Relaxed crystal structures

Cs2MnSe2 (Ibam), relaxed in PBE:
{"group": "Ibam", "cell": {"a": 7.748, "b": 14.549, "c": 6.605}, "sites": [["Cs", "8j", 0.1678, 0.3532, 0], ["Mn", "4a", 0, 0, 0.25], ["Se", "8j", 0.1747, 0.0956, 0]]}

K2CoS2 (Ibam), relaxed in PBE:
{"group": "Ibam", "cell": {"a": 6.757, "b": 12.63, "c": 6.064}, "sites": [["K", "8j", 0.1646, 0.3536, 0], ["Co", "4a", 0, 0, 0.25], ["S", "8j", 0.1783, 0.0983, 0]]}

Ba2MnAs2 (Ibam), relaxed in PBE:
{"group": "Ibam", "cell": {"a": 7.041, "b": 13.562, "c": 6.444}, "sites": [["Ba", "8j", 0.1885, 0.3587, 0], ["Mn", "4a", 0, 0, 0.25], ["As", "8j", 0.1989, 0.1051, 0]]}

Ca2MnAs2 (Ibam), relaxed in PBE:
{"group": "Ibam", "cell": {"a": 6.519, "b": 12.258, "c": 5.973}, "sites": [["Ca", "8j", 0.1849, 0.3583, 0], ["Mn", "4a", 0, 0, 0.25], ["As", "8j", 0.2213, 0.114, 0]]}

CaMn2As2 (P-3m1), relaxed in PBE:
{"group": "P-3m1", "cell": {"a": 4.154, "c": 6.958}, "sites": [["Ca", "1a", 0, 0, 0], ["Mn", "2d", "1/3", "2/3", 0.6137], ["As", "2d", "1/3", "2/3", 0.2634]]}

Mg2MnAs2 (Ibam), relaxed in PBE:
{"group": "Ibam", "cell": {"a": 6.218, "b": 11.282, "c": 5.528}, "sites": [["Mg", "8j", 0.1712, 0.366, 0], ["Mn", "4a", 0, 0, 0.25], ["As", "8j", 0.2339, 0.1258, 0]]}

Na2FeS2 (Ibam), relaxed in PBE:
{"group": "Ibam", "cell": {"a": 6.411, "b": 11.535, "c": 5.612}, "sites": [["Na", "8j", 0.1573, 0.354, 0], ["Fe", "4a", 0, 0, 0.25], ["S", "8j", 0.2124, 0.1106, 0]]}

K2CrS2 (Ibam), relaxed in PBE:
{"group": "Ibam", "cell": {"a": 7.346, "b": 12.157, "c": 5.986}, "sites": [["K", "8j", 0.1466, 0.3507, 0], ["Cr", "4a", 0, 0, 0.25], ["S", "8j", 0.2003, 0.0905, 0]]}
